Relaxed structures: Y2VIr3

In Y2VIr3, one V atom in 4 was replaced by Mo, Ta or W. All runs used one cell of 24 atoms, in which the atoms and the lattice relaxed.

Y2VIr3 (R-3m), relaxed in r2SCAN+SOC:
{"group": "R-3m", "cell": {"a": 5.548, "c": 11.963}, "sites": [["Ir", "9d", 0, 0.5, 0.5], ["V", "3a", 0, 0, 0], ["Y", "6c", 0, 0, 0.3734]]}

Y2VIr3 (R-3m), relaxed in HSE06:
{"group": "R-3m", "cell": {"a": 5.569, "c": 11.767}, "sites": [["Ir", "9d", 0, 0.5, 0.5], ["V", "3a", 0, 0, 0], ["Y", "6c", 0, 0, 0.3726]]}

Mo substituting for V in Y2VIr3 (R-3m), 1 in 4, relaxed in r2SCAN:
{"group": "R-3m", "cell": {"a": 11.121, "c": 12.008}, "sites": [["Ir", "18g", 0, 0.2496, 0.5], ["Ir", "18h", 0.0839, 0.1678, 0.1695], ["Mo", "3a", 0, 0, 0], ["V", "9e", 0, 0.5, 0], ["Y", "6c", 0, 0, 0.3745], ["Y", "18h", 0.0012, 0.5006, 0.3729]]}

Mo substituting for V in Y2VIr3 (R-3m), 1 in 4, relaxed in PBEsol:
{"group": "R-3m", "cell": {"a": 10.996, "c": 12.016}, "sites": [["Ir", "18g", 0, 0.2496, 0.5], ["Ir", "18h", 0.0839, 0.1677, 0.1695], ["Mo", "3a", 0, 0, 0], ["V", "9e", 0, 0.5, 0], ["Y", "6c", 0, 0, 0.3753], ["Y", "18h", 0.001, 0.5005, 0.3737]]}

Mo substituting for V in Y2VIr3 (R-3m), 1 in 4, relaxed in r2SCAN+SOC:
{"group": "R-3m", "cell": {"a": 11.097, "c": 12.057}, "sites": [["Ir", "18g", 0, 0.2496, 0.5], ["Ir", "18h", 0.0839, 0.1679, 0.1693], ["Mo", "3a", 0, 0, 0], ["V", "9e", 0, 0.5, 0], ["Y", "6c", 0, 0, 0.3746], ["Y", "18h", 0.0012, 0.5006, 0.3732]]}

Mo substituting for V in Y2VIr3 (R-3m), 1 in 4, relaxed in HSE06:
{"group": "R-3m", "cell": {"a": 11.132, "c": 11.869}, "sites": [["Ir", "18g", 0, 0.2495, 0.5], ["Ir", "18h", 0.0838, 0.1677, 0.1693], ["Mo", "3a", 0, 0, 0], ["V", "9e", 0, 0.5, 0], ["Y", "6c", 0, 0, 0.3742], ["Y", "18h", 0.0015, 0.5008, 0.3723]]}

Ta substituting for V in Y2VIr3 (R-3m), 1 in 4, relaxed in r2SCAN:
{"group": "R-3m", "cell": {"a": 11.165, "c": 11.994}, "sites": [["Ir", "18g", 0, 0.2496, 0.5], ["Ir", "18h", 0.0846, 0.1693, 0.1699], ["Ta", "3a", 0, 0, 0], ["V", "9e", 0, 0.5, 0], ["Y", "6c", 0, 0, 0.3743], ["Y", "18h", 0.0028, 0.5014, 0.3727]]}

Ta substituting for V in Y2VIr3 (R-3m), 1 in 4, relaxed in PBEsol:
{"group": "R-3m", "cell": {"a": 11.037, "c": 12.008}, "sites": [["Ir", "18g", 0, 0.2496, 0.5], ["Ir", "18h", 0.0845, 0.169, 0.1702], ["Ta", "3a", 0, 0, 0], ["V", "9e", 0, 0.5, 0], ["Y", "6c", 0, 0, 0.3753], ["Y", "18h", 0.0029, 0.5014, 0.3735]]}

Ta substituting for V in Y2VIr3 (R-3m), 1 in 4, relaxed in r2SCAN+SOC:
{"group": "R-3m", "cell": {"a": 11.137, "c": 12.049}, "sites": [["Ir", "18g", 0, 0.2497, 0.5], ["Ir", "18h", 0.0846, 0.1693, 0.1699], ["Ta", "3a", 0, 0, 0], ["V", "9e", 0, 0.5, 0], ["Y", "6c", 0, 0, 0.3746], ["Y", "18h", 0.0027, 0.5014, 0.3731]]}

Ta substituting for V in Y2VIr3 (R-3m), 1 in 4, relaxed in HSE06:
{"group": "R-3m", "cell": {"a": 11.175, "c": 11.87}, "sites": [["Ir", "18g", 0, 0.2497, 0.5], ["Ir", "18h", 0.0848, 0.1695, 0.1702], ["Ta", "3a", 0, 0, 0], ["V", "9e", 0, 0.5, 0], ["Y", "6c", 0, 0, 0.3739], ["Y", "18h", 0.0027, 0.5013, 0.3722]]}

W substituting for V in Y2VIr3 (R-3m), 1 in 4, relaxed in r2SCAN:
{"group": "R-3m", "cell": {"a": 11.131, "c": 12.0}, "sites": [["Ir", "18g", 0, 0.2496, 0.5], ["Ir", "18h", 0.0842, 0.1683, 0.1684], ["V", "9e", 0, 0.5, 0], ["W", "3a", 0, 0, 0], ["Y", "6c", 0, 0, 0.3742], ["Y", "18h", 0.0016, 0.5008, 0.3731]]}

W substituting for V in Y2VIr3 (R-3m), 1 in 4, relaxed in PBEsol:
{"group": "R-3m", "cell": {"a": 11.007, "c": 12.008}, "sites": [["Ir", "18g", 0, 0.2496, 0.5], ["Ir", "18h", 0.0841, 0.1683, 0.1687], ["V", "9e", 0, 0.5, 0], ["W", "3a", 0, 0, 0], ["Y", "6c", 0, 0, 0.375], ["Y", "18h", 0.0015, 0.5007, 0.3738]]}

W substituting for V in Y2VIr3 (R-3m), 1 in 4, relaxed in r2SCAN+SOC:
{"group": "R-3m", "cell": {"a": 11.107, "c": 12.047}, "sites": [["Ir", "18g", 0, 0.2496, 0.5], ["Ir", "18h", 0.0842, 0.1683, 0.1683], ["V", "9e", 0, 0.5, 0], ["W", "3a", 0, 0, 0], ["Y", "6c", 0, 0, 0.3743], ["Y", "18h", 0.0015, 0.5007, 0.3733]]}

W substituting for V in Y2VIr3 (R-3m), 1 in 4, relaxed in HSE06:
{"group": "R-3m", "cell": {"a": 11.142, "c": 11.868}, "sites": [["Ir", "18g", 0, 0.2496, 0.5], ["Ir", "18h", 0.0842, 0.1685, 0.1684], ["V", "9e", 0, 0.5, 0], ["W", "3a", 0, 0, 0], ["Y", "6c", 0, 0, 0.3738], ["Y", "18h", 0.0017, 0.5008, 0.3726]]}
